Relaxed surfaces of Ga2InTe3 (C2/m)

Miller indices refer to the conventional cell with roughly a = 17.9 Å, b = 4.2 Å, c = 10.8 Å, beta = 103.6°. A slab's termination, or an adsorbate's site, needn't be the most stable one. Unless it was free, the lattice is the bulk crystal's, which may come from another functional.

A (20-1) slab (8 Ga, 4 In and 12 Te atoms), relaxed in r2SCAN+rVV10:
24
Lattice="4.1545 0 0 2.0773 12.4382 0 0 0 27.1665" pbc="T T F"
Te 4.155 10.552 7.215
Te 2.077 6.933 7.679
Te 4.155 1.705 7.917
Ga 2.077 9.453 8.499
Ga 2.077 0.243 8.783
In 4.155 6.165 9.45
In 4.155 3.483 10.157
Ga 2.077 9.387 10.924
Ga 2.077 0.186 11.208
Te 4.155 7.889 11.739
Te 2.077 2.741 11.938
Te 2.077 11.52 12.499
Te 2.077 5.747 14.667
Te 4.155 2.087 15.228
Te 4.155 9.378 15.427
Ga 4.155 4.643 15.958
Ga 2.077 7.88 16.243
In 2.077 1.346 17.009
In 4.155 11.102 17.716
Ga 4.155 4.586 18.383
Ga 2.077 7.814 18.667
Te 2.077 3.123 19.25
Te 2.077 10.334 19.487
Te 4.155 6.715 19.952
